Relaxed structures: amorphous Si54B35Mg11 oxide

A learned potential made each cell by melting and quenching, and DFT then relaxed it at 0 K.

A cell of the glass, with its volume free (B12Mg4O62Si20), relaxed in r2SCAN+rVV10:
98
Lattice="10.9777 0 0 0 10.9777 0 0 0 10.9777" pbc="T T T"
Si 3.939 4.43 0.106
O 3.212 5.85 0.098
O 0.765 7.066 0.146
B 3.712 7.142 0.115
B 6.479 5.399 0.188
O 8.52 7.783 0.295
O 0.752 1.095 0.447
O 4.064 1.127 0.387
O 0.561 3.925 0.445
O 7.977 10.263 1.043
O 3.574 7.813 1.263
O 3.804 3.701 1.508
O 6.478 5.646 1.542
Si 8.295 8.769 1.546
Mg 1.689 7.037 1.818
Si 4.014 0.647 1.973
Si 0.961 1.07 2.064
Si 0.601 4.128 2.064
O 4.95 10.399 2.205
O 2.42 0.441 2.318
O 10.001 4.531 2.339
O 6.999 8.135 2.38
O 9.588 8.759 2.467
O 0.846 2.596 2.635
O 1.562 5.254 2.577
O 10.787 0.109 2.681
B 4.317 3.241 2.69
Si 6.857 6.571 2.807
Mg 4.489 8.686 2.764
O 4.466 1.924 2.903
O 0.995 8.526 3.019
Si 10.678 9.599 3.404
O 8.17 6.013 3.544
O 4.695 4.107 3.665
Si 9.329 4.906 3.735
O 5.571 6.58 3.814
B 1.892 9.123 3.994
O 3.155 8.846 4.109
O 8.744 3.579 4.432
O 0.988 10.005 4.641
Si 4.92 5.317 4.657
O 9.536 9.789 4.704
O 10.486 5.509 4.755
O 3.517 5.839 5.234
Mg 0.007 0.296 5.837
O 5.901 4.828 5.84
B 10.962 4.871 5.833
O 7.528 8.054 5.808
Si 8.973 2.938 5.921
Si 8.902 8.939 5.908
O 9.486 1.477 6.01
O 1.624 7.543 6.099
O 1.272 4.997 6.378
Si 2.441 6.178 6.354
O 10.053 7.89 6.401
O 10.263 3.902 6.526
O 1.321 1.573 6.608
B 7.057 4.646 6.558
O 7.629 3.411 6.718
O 3.436 0.465 7.1
B 2.571 1.522 7.077
O 7.687 5.739 7.11
Si 0.505 8.164 7.085
Si 7.13 7.257 7.202
O 8.653 9.97 7.158
O 0.643 9.787 7.348
O 5.564 7.178 7.523
Mg 0.89 3.333 7.615
O 3.626 8.836 7.705
O 2.875 2.734 7.786
O 3.173 6.244 7.806
Si 4.183 7.433 8.304
B 8.172 9.471 8.341
Si 3.544 10.326 8.278
O 7.783 8.141 8.41
O 0.633 7.474 8.516
B 0.895 10.45 8.557
B 3.672 2.84 8.923
O 10.834 0.145 9.092
O 4.815 2.143 9.056
O 2.132 10.503 9.104
O 0.673 4.963 9.264
O 4.779 10.578 9.288
O 0.169 2.702 9.429
O 8.082 10.245 9.425
O 9.58 6.336 9.715
Si 0.215 6.527 9.774
O 3.164 3.621 9.9
O 4.308 7.576 9.908
Si 5.084 0.956 10.146
B 0.487 3.906 10.114
Si 10.714 1.297 10.226
O 7.409 5.883 10.322
B 8.509 6.703 10.45
O 6.606 1.052 10.623
O 5.49 4.618 10.635
Si 7.966 0.213 10.708
O 9.182 1.296 10.71
